Relaxed structures from a DFT study of B on C's site at the 90° Shockley partial in C (Fd-3m)

They can include metastable forms and reference structures, such as a clean host or a free molecule. Learned potentials proposed many of the starting structures, and made any amorphous part.

The defect in the dipole's cell (BC575, charge -1), relaxed in r2SCAN:
576
Lattice="12.3639 -12.4029 0.0097 13.8274 12.4029 -0.0127 0 0 10.0687" pbc="T T T"
C 12.921 -10.569 0.016
C 14.334 -10.037 0.017
C 9.908 -8.525 0.013
C 14.276 -8.493 0.012
C 11.36 -7.993 0.012
C 15.699 -7.962 0.009
C 6.919 -6.465 0.013
C 11.338 -6.441 0.01
C 15.687 -6.437 0.007
C 8.393 -5.928 0.004
C 12.798 -5.925 0.009
C 12.819 -4.38 0.008
C 17.145 -4.415 0.006
C 14.286 -3.873 0.006
C 18.586 -3.931 0.017
C 5.401 -3.849 0.004
C 9.897 -3.843 0.006
C 18.632 -2.41 0.024
C 22.821 -2.414 0.001
C 9.961 -2.288 0.008
C 14.357 -2.329 0.005
C 2.359 -1.814 0.016
C 11.479 -1.79 0.007
C 2.194 -0.247 0.033
C 11.631 -0.244 0.017
C 0.706 0.264 0.015
C 4.98 0.317 0.046
C 13.118 0.26 0.004
C 13.256 1.806 0.005
C 22.366 1.757 0.008
C 4.833 1.892 0.007
C 8.999 1.929 0.018
C 19.257 2.227 0.032
C 14.747 2.313 0.002
C 23.804 2.327 0.004
C 10.432 2.377 0.006
C 19.265 3.812 0.016
C 10.487 3.902 0.005
C 14.818 3.858 0.003
C 20.755 4.348 0.007
C 11.934 4.396 0.003
C 16.303 4.364 0.003
C 7.638 5.948 -0.003
C 11.955 5.927 0.003
C 16.319 5.921 0.002
C 9.08 6.438 0.011
C 13.4 6.441 0.001
C 17.789 6.443 0.004
C 9.074 7.947 0.022
C 13.382 7.983 -0.001
C 17.767 8.009 -0.001
C 10.499 8.467 -0.003
C 14.82 8.506 -0.002
C 14.755 10.053 -0.002
C 11.852 10.546 -0.012
C 20.062 -1.961 0.095
C 8.777 0.447 0.174
B 20.407 -0.436 0.411
C 7.274 0.458 0.843
C 21.928 -0.433 1.123
C 6.947 1.944 1.139
C 7.662 -3.814 1.234
C 7.674 -2.233 1.204
C 9.264 -1.74 1.25
C 18.097 -0.315 1.243
C 15.297 0.24 1.241
C 24.74 0.245 1.248
C 8.328 2.475 1.248
C 5.481 4.459 1.231
C 10.747 -10.588 1.27
C 12.173 -10.052 1.273
C 12.106 -8.505 1.27
C 16.424 -8.47 1.261
C 9.145 -8.029 1.271
C 13.542 -7.982 1.27
C 9.128 -6.452 1.266
C 13.524 -6.44 1.268
C 17.841 -6.439 1.254
C 19.284 -5.955 1.265
C 6.179 -5.94 1.27
C 10.602 -5.927 1.268
C 14.97 -5.925 1.266
C 19.29 -4.456 1.276
C 10.618 -4.366 1.267
C 14.992 -4.391 1.265
C 6.169 -4.348 1.26
C 20.721 -3.966 1.315
C 12.103 -3.86 1.267
C 16.444 -3.894 1.264
C 20.715 -2.467 1.34
C 16.507 -2.356 1.261
C 3.129 -2.321 1.275
C 12.173 -2.314 1.268
C 17.958 -1.88 1.266
C 22.118 -1.936 1.265
C 4.589 -1.761 1.283
C 13.664 -1.808 1.263
C 13.8 -0.263 1.256
C 4.436 -0.199 1.343
C 9.517 -0.19 1.312
C 2.891 0.292 1.304
C 10.975 0.282 1.283
C 19.889 1.696 1.343
C 11.103 1.831 1.269
C 15.45 1.784 1.254
C 2.712 1.855 1.269
C 21.531 2.212 1.272
C 12.568 2.329 1.265
C 16.979 2.275 1.256
C 4.1 2.403 1.26
C 17.032 3.834 1.26
C 21.491 3.813 1.263
C 12.637 3.871 1.262
C 8.347 3.96 1.258
C 18.528 4.34 1.274
C 9.786 4.426 1.262
C 14.104 4.379 1.261
C 9.8 5.937 1.267
C 14.125 5.925 1.26
C 18.532 5.923 1.264
C 11.237 6.441 1.262
C 15.586 6.441 1.259
C 11.223 7.968 1.26
C 15.565 7.995 1.258
C 12.647 8.494 1.257
C 17.02 8.527 1.258
C 12.588 10.035 1.251
C 14.001 10.568 1.254
C 13.853 12.138 1.254
C 19.529 0.171 1.509
C 7.371 -0.159 2.317
C 22.514 0.192 2.444
C 6.205 2.47 2.435
C 12.924 -10.568 2.531
C 14.335 -10.035 2.534
C 9.905 -8.529 2.527
C 14.276 -8.494 2.529
C 11.359 -7.996 2.528
C 15.7 -7.968 2.525
C 6.918 -6.466 2.528
C 11.338 -6.443 2.526
C 15.687 -6.442 2.523
C 8.391 -5.925 2.521
C 12.798 -5.926 2.526
C 17.123 -5.938 2.518
C 12.819 -4.381 2.525
C 17.138 -4.427 2.523
C 8.395 -4.34 2.512
C 18.577 -3.96 2.527
C 14.285 -3.873 2.523
C 5.432 -3.819 2.524
C 9.891 -3.837 2.526
C 18.596 -2.473 2.536
C 22.826 -2.408 2.526
C 9.944 -2.278 2.53
C 14.354 -2.331 2.521
C 5.39 -2.22 2.515
C 2.351 -1.817 2.529
C 11.472 -1.786 2.532
C 15.818 -1.834 2.517
C 7.021 -1.698 2.451
C 15.942 -0.284 2.506
C 24.044 -0.29 2.491
C 2.189 -0.246 2.538
C 11.624 -0.243 2.546
C 17.394 0.186 2.48
C 0.711 0.264 2.522
C 13.121 0.261 2.53
C 17.655 1.74 2.539
C 13.259 1.806 2.523
C 22.34 1.757 2.503
C 4.808 1.942 2.526
C 8.967 1.878 2.517
C 14.75 2.312 2.518
C 23.797 2.32 2.511
C 10.417 2.354 2.524
C 10.479 3.891 2.521
C 14.819 3.859 2.518
C 6.202 3.966 2.472
C 20.754 4.346 2.526
C 11.931 4.389 2.52
C 16.305 4.364 2.519
C 7.632 4.455 2.509
C 11.953 5.923 2.519
C 16.321 5.925 2.517
C 7.639 5.954 2.52
C 9.082 6.437 2.531
C 13.399 6.439 2.518
C 17.796 6.45 2.52
C 9.078 7.942 2.544
C 13.381 7.981 2.516
C 17.777 8.026 2.515
C 10.5 8.468 2.525
C 14.818 8.504 2.515
C 14.752 10.051 2.513
C 11.85 10.547 2.509
C 19.975 -1.938 2.643
C 8.824 0.318 2.553
C 19.247 2.242 2.584
C 19.26 3.817 2.555
C 5.029 0.445 2.698
C 19.638 -0.449 2.949
C 6.521 0.453 3.376
C 18.137 -0.447 3.621
C 21.949 -0.318 3.737
C 6.85 1.933 3.67
C 10.741 -10.59 3.783
C 12.17 -10.054 3.788
C 12.104 -8.507 3.787
C 16.423 -8.464 3.788
C 9.157 -8.011 3.787
C 13.541 -7.983 3.787
C 9.135 -6.444 3.782
C 13.523 -6.442 3.785
C 17.844 -6.438 3.774
C 6.178 -5.94 3.786
C 10.605 -5.923 3.784
C 14.968 -5.928 3.783
C 19.285 -5.948 3.787
C 6.169 -4.351 3.78
C 10.621 -4.366 3.783
C 14.989 -4.397 3.782
C 19.292 -4.445 3.795
C 20.726 -3.956 3.817
C 12.105 -3.86 3.783
C 16.436 -3.904 3.78
C 7.657 -3.816 3.77
C 16.49 -2.379 3.78
C 20.715 -2.449 3.848
C 3.119 -2.33 3.781
C 12.176 -2.315 3.784
C 7.666 -2.23 3.752
C 17.922 -1.931 3.768
C 22.092 -1.894 3.777
C 4.557 -1.762 3.779
C 13.665 -1.808 3.781
C 9.225 -1.741 3.809
C 13.802 -0.262 3.783
C 4.287 -0.192 3.841
C 15.286 0.242 3.771
C 24.74 0.245 3.756
C 2.841 0.286 3.807
C 10.926 0.289 3.818
C 11.094 1.831 3.788
C 15.441 1.788 3.78
C 2.707 1.859 3.786
C 12.566 2.327 3.781
C 16.96 2.288 3.779
C 21.584 2.29 3.791
C 4.1 2.419 3.786
C 8.292 2.394 3.759
C 17.025 3.842 3.781
C 21.524 3.846 3.782
C 8.33 3.923 3.767
C 12.637 3.871 3.779
C 9.776 4.407 3.779
C 14.104 4.378 3.777
C 18.522 4.351 3.793
C 5.484 4.455 3.752
C 9.794 5.926 3.784
C 14.125 5.924 3.776
C 18.529 5.928 3.783
C 11.236 6.433 3.778
C 15.585 6.439 3.776
C 11.224 7.959 3.777
C 15.563 7.992 3.773
C 12.648 8.491 3.774
C 17.015 8.523 3.773
C 12.591 10.035 3.769
C 14.005 10.567 3.771
C 13.86 12.138 3.763
C 9.371 -0.195 3.858
C 20.128 1.726 3.857
C 20.495 0.178 3.988
C 6.428 -0.178 4.83
C 9.909 -8.525 5.047
C 14.276 -8.493 5.047
C 11.36 -7.993 5.047
C 15.7 -7.961 5.043
C 6.919 -6.464 5.047
C 11.338 -6.441 5.044
C 15.688 -6.435 5.042
C 8.393 -5.928 5.038
C 12.798 -5.925 5.044
C 17.129 -5.928 5.036
C 12.819 -4.38 5.043
C 17.147 -4.409 5.041
C 8.4 -4.35 5.028
C 14.285 -3.873 5.041
C 5.401 -3.848 5.038
C 9.897 -3.843 5.04
C 22.824 -2.42 5.033
C 5.342 -2.292 5.028
C 9.96 -2.288 5.043
C 14.355 -2.329 5.039
C 11.478 -1.79 5.041
C 15.826 -1.834 5.032
C 6.796 -1.724 4.963
C 15.991 -0.29 5.004
C 24.087 -0.288 5.014
C 17.543 0.191 4.962
C 22.638 0.189 4.979
C 13.116 0.26 5.039
C 17.694 1.739 5.011
C 13.255 1.806 5.04
C 22.368 1.76 5.041
C 4.833 1.892 5.041
C 14.745 2.313 5.037
C 23.807 2.328 5.039
C 10.432 2.376 5.041
C 6.207 2.45 4.967
C 19.265 3.815 5.05
C 10.487 3.901 5.039
C 14.817 3.859 5.037
C 6.198 3.956 5.001
C 20.755 4.349 5.04
C 7.632 4.444 5.023
C 11.934 4.395 5.038
C 16.302 4.365 5.038
C 7.638 5.947 5.031
C 11.955 5.926 5.037
C 16.318 5.922 5.037
C 9.08 6.437 5.044
C 13.401 6.44 5.035
C 17.788 6.444 5.038
C 13.382 7.982 5.033
C 17.767 8.01 5.033
C 10.501 8.463 5.031
C 14.821 8.506 5.033
C 14.756 10.052 5.033
C 11.854 10.543 5.024
C 12.923 -10.569 5.05
C 14.335 -10.037 5.051
C 18.594 -3.924 5.052
C 18.631 -2.395 5.06
C 20.075 -1.933 5.146
C 2.359 -1.814 5.05
C 2.196 -0.247 5.068
C 11.63 -0.244 5.052
C 0.708 0.264 5.051
C 4.98 0.317 5.081
C 8.999 1.929 5.052
C 19.258 2.23 5.067
C 9.075 7.947 5.056
C 8.777 0.447 5.208
C 20.403 -0.452 5.44
C 7.274 0.458 5.877
C 21.897 -0.445 6.124
C 7.674 -2.233 6.238
C 6.947 1.944 6.173
C 10.748 -10.588 6.304
C 12.174 -10.052 6.307
C 12.106 -8.505 6.305
C 16.425 -8.47 6.296
C 9.146 -8.028 6.305
C 13.543 -7.982 6.304
C 9.128 -6.451 6.3
C 13.524 -6.44 6.302
C 17.842 -6.439 6.289
C 19.285 -5.955 6.299
C 6.179 -5.939 6.305
C 10.602 -5.927 6.303
C 14.97 -5.925 6.3
C 19.291 -4.456 6.31
C 10.618 -4.366 6.302
C 14.992 -4.391 6.299
C 6.169 -4.348 6.294
C 20.722 -3.968 6.345
C 12.103 -3.86 6.302
C 16.444 -3.893 6.298
C 7.662 -3.814 6.269
C 16.505 -2.356 6.295
C 3.129 -2.321 6.31
C 12.172 -2.314 6.303
C 17.955 -1.88 6.302
C 22.116 -1.943 6.294
C 4.589 -1.761 6.318
C 13.663 -1.808 6.298
C 9.264 -1.74 6.284
C 13.799 -0.263 6.291
C 18.094 -0.319 6.262
C 9.517 -0.19 6.346
C 15.296 0.241 6.275
C 24.74 0.244 6.281
C 2.892 0.292 6.339
C 10.975 0.282 6.318
C 11.103 1.831 6.304
C 15.449 1.784 6.289
C 2.712 1.855 6.303
C 21.536 2.217 6.304
C 12.568 2.329 6.3
C 16.979 2.276 6.29
C 4.1 2.403 6.294
C 8.328 2.475 6.283
C 17.031 3.835 6.294
C 21.492 3.816 6.296
C 12.637 3.871 6.297
C 8.347 3.96 6.292
C 18.528 4.341 6.308
C 9.786 4.425 6.296
C 14.104 4.379 6.296
C 5.481 4.459 6.265
C 9.8 5.935 6.301
C 14.125 5.925 6.294
C 18.532 5.924 6.298
C 11.237 6.44 6.296
C 15.586 6.441 6.294
C 11.223 7.967 6.295
C 15.565 7.995 6.293
C 12.648 8.493 6.291
C 17.02 8.528 6.293
C 12.589 10.033 6.286
C 14.001 10.567 6.289
C 13.854 12.138 6.288
C 20.717 -2.471 6.383
C 4.436 -0.199 6.378
C 19.9 1.697 6.366
C 19.545 0.154 6.495
C 7.371 -0.159 7.351
C 8.395 -4.34 7.546
C 5.39 -2.22 7.55
C 7.021 -1.698 7.486
C 15.947 -0.284 7.537
C 24.039 -0.293 7.514
C 17.406 0.186 7.509
C 22.499 0.196 7.478
C 22.339 1.759 7.537
C 23.797 2.319 7.544
C 6.205 2.47 7.47
C 6.202 3.966 7.506
C 7.632 4.454 7.543
C 17.778 8.026 7.55
C 14.818 8.504 7.55
C 14.752 10.05 7.547
C 11.848 10.547 7.542
C 12.925 -10.568 7.566
C 14.336 -10.035 7.568
C 9.905 -8.529 7.562
C 14.276 -8.494 7.563
C 11.359 -7.996 7.562
C 15.7 -7.968 7.559
C 6.918 -6.466 7.562
C 11.338 -6.443 7.561
C 15.687 -6.442 7.558
C 8.391 -5.925 7.556
C 12.798 -5.926 7.56
C 17.123 -5.938 7.552
C 12.819 -4.381 7.559
C 17.138 -4.428 7.556
C 18.576 -3.962 7.56
C 14.285 -3.873 7.557
C 5.432 -3.819 7.558
C 9.891 -3.837 7.56
C 18.596 -2.476 7.569
C 22.822 -2.403 7.563
C 9.944 -2.278 7.565
C 14.355 -2.331 7.555
C 2.351 -1.817 7.563
C 11.472 -1.786 7.566
C 15.819 -1.834 7.551
C 2.189 -0.246 7.572
C 11.624 -0.243 7.581
C 0.712 0.264 7.555
C 8.824 0.318 7.588
C 13.122 0.261 7.565
C 17.659 1.739 7.57
C 13.259 1.806 7.558
C 4.808 1.942 7.56
C 8.967 1.878 7.551
C 19.252 2.239 7.613
C 14.75 2.312 7.553
C 10.417 2.354 7.559
C 19.261 3.815 7.583
C 10.479 3.891 7.556
C 14.82 3.859 7.553
C 20.755 4.347 7.56
C 11.931 4.389 7.555
C 16.305 4.364 7.553
C 11.953 5.924 7.554
C 16.321 5.925 7.552
C 7.639 5.953 7.553
C 9.083 6.435 7.563
C 13.399 6.439 7.553
C 17.796 6.449 7.554
C 9.078 7.939 7.576
C 13.381 7.981 7.55
C 10.499 8.469 7.558
C 19.978 -1.945 7.678
C 5.029 0.445 7.732
C 19.652 -0.452 7.961
C 6.521 0.453 8.411
C 18.15 -0.45 8.644
C 6.849 1.933 8.705
C 10.74 -10.59 8.817
C 12.169 -10.054 8.822
C 12.104 -8.507 8.822
C 16.422 -8.465 8.822
C 9.157 -8.01 8.822
C 13.541 -7.984 8.821
C 9.136 -6.444 8.816
C 13.523 -6.442 8.819
C 17.843 -6.44 8.808
C 6.178 -5.941 8.821
C 10.605 -5.923 8.818
C 14.967 -5.929 8.817
C 19.285 -5.95 8.821
C 6.169 -4.352 8.814
C 10.621 -4.366 8.817
C 14.989 -4.397 8.816
C 19.291 -4.448 8.829
C 20.727 -3.962 8.846
C 12.105 -3.86 8.818
C 16.436 -3.905 8.815
C 7.657 -3.816 8.804
C 16.492 -2.379 8.813
C 3.119 -2.33 8.816
C 12.177 -2.315 8.819
C 7.666 -2.23 8.786
C 17.926 -1.934 8.802
C 22.084 -1.89 8.814
C 4.557 -1.763 8.813
C 13.667 -1.808 8.815
C 9.225 -1.741 8.844
C 13.805 -0.262 8.817
C 21.94 -0.311 8.771
C 15.292 0.242 8.804
C 24.737 0.246 8.786
C 2.841 0.286 8.841
C 11.094 1.832 8.822
C 15.445 1.787 8.814
C 2.707 1.858 8.821
C 12.567 2.327 8.816
C 16.964 2.285 8.812
C 21.583 2.292 8.824
C 4.099 2.419 8.821
C 8.292 2.394 8.793
C 17.027 3.841 8.814
C 21.525 3.847 8.816
C 8.33 3.923 8.801
C 12.637 3.871 8.814
C 18.524 4.348 8.826
C 9.776 4.408 8.813
C 14.104 4.378 8.812
C 5.484 4.455 8.786
C 9.794 5.927 8.818
C 14.125 5.924 8.811
C 18.53 5.926 8.816
C 11.235 6.434 8.812
C 15.585 6.439 8.81
C 11.222 7.961 8.811
C 15.563 7.992 8.808
C 12.647 8.492 8.808
C 17.015 8.523 8.807
C 12.59 10.036 8.803
C 14.004 10.568 8.804
C 13.859 12.138 8.793
C 20.712 -2.462 8.884
C 4.287 -0.192 8.875
C 9.371 -0.195 8.892
C 10.926 0.289 8.852
C 20.128 1.728 8.874
C 20.491 0.202 8.984
C 6.428 -0.178 9.865
C 6.796 -1.725 9.997
C 15.999 -0.29 10.038
C 24.089 -0.284 10.044
C 17.556 0.191 10
C 22.643 0.188 10.02
C 17.7 1.738 10.045
C 6.207 2.45 10.002
C 6.198 3.956 10.035
C 17.127 -5.931 10.07
C 8.4 -4.35 10.062
C 5.342 -2.293 10.063
C 15.83 -1.834 10.066
C 7.631 4.445 10.058
